Relaxed point defects in HfZr3N4 (R-3m)

Each is one defect in a periodic cell, named by the atoms that it adds and removes. Nearby atoms may have rearranged, and its site needn't be the most stable one. Unless it was free, the lattice is the bulk crystal's, which may come from another functional.

One N vacancy (Hf9N35Zr27), relaxed in r2SCAN:
71
Lattice="9.6915 0 0 -4.8458 -8.3931 0 12.9221 7.4606 -10.5683" pbc="T T T"
Hf 11.299 -0.934 -10.559
Hf 9.687 1.859 -10.559
Hf 16.155 1.862 -10.565
Hf 14.535 4.667 -10.565
Hf 17.763 4.66 -10.567
Hf 8.078 -0.932 -10.53
N 11.317 0.938 -9.309
N 14.53 0.935 -9.308
N 17.767 0.951 -9.317
N 12.92 3.723 -9.308
N 16.165 3.737 -9.296
N 19.371 3.736 -9.301
N 14.553 6.518 -9.317
N 17.767 6.515 -9.301
N 20.983 6.519 -9.328
Zr 4.874 -2.781 -7.916
Zr 11.279 -2.783 -7.913
Zr 9.702 0.006 -7.942
Zr 12.921 -0.002 -7.926
Zr 16.139 0.004 -7.945
Zr 8.075 2.766 -7.913
Zr 11.305 2.798 -7.926
Zr 14.539 2.799 -7.931
Zr 12.919 5.581 -7.945
N 11.328 -0.93 -6.604
N 14.515 -0.93 -6.602
N 9.704 1.883 -6.604
N 12.921 1.865 -6.595
N 16.141 1.884 -6.605
N 11.297 4.642 -6.602
N 14.548 4.643 -6.605
N 17.767 4.662 -6.625
Zr 4.846 -4.662 -5.283
Zr 8.075 -4.638 -5.297
Zr 3.231 -1.865 -5.283
Zr 6.438 -1.878 -5.267
Zr 9.715 -1.876 -5.261
Zr 4.867 0.92 -5.297
Zr 11.286 0.92 -5.286
Zr 8.078 0.958 -5.261
Zr 6.46 3.729 -5.282
N 3.232 -5.587 -3.959
N 1.624 -2.801 -3.959
N 4.837 -2.803 -3.958
N 12.924 0.012 -3.969
N 11.318 2.793 -3.969
N 14.526 2.791 -3.975
N 8.075 -2.807 -3.948
N 6.452 0.004 -3.948
N 9.699 0.004 -3.942
Zr 8.08 -0.931 -2.672
Zr -1.611 -6.526 -2.64
Zr 3.227 -3.732 -2.626
Zr 6.46 -3.73 -2.648
Zr 9.696 -3.729 -2.648
Zr 1.613 -0.936 -2.641
Zr 4.846 -0.933 -2.648
Zr 6.464 1.868 -2.648
Zr 9.688 1.865 -2.641
N -3.237 -7.464 -1.262
N -0.002 -7.463 -1.261
N 3.236 -7.478 -1.262
N -1.619 -4.663 -1.261
N 1.613 -4.664 -1.262
N 4.851 -4.659 -1.263
N -0.012 -1.852 -1.262
N 3.236 -1.863 -1.263
N 6.468 -1.861 -1.262
Hf 1.621 -8.39 0
Hf 0.004 -5.593 -0.018
Hf -1.609 -2.795 0
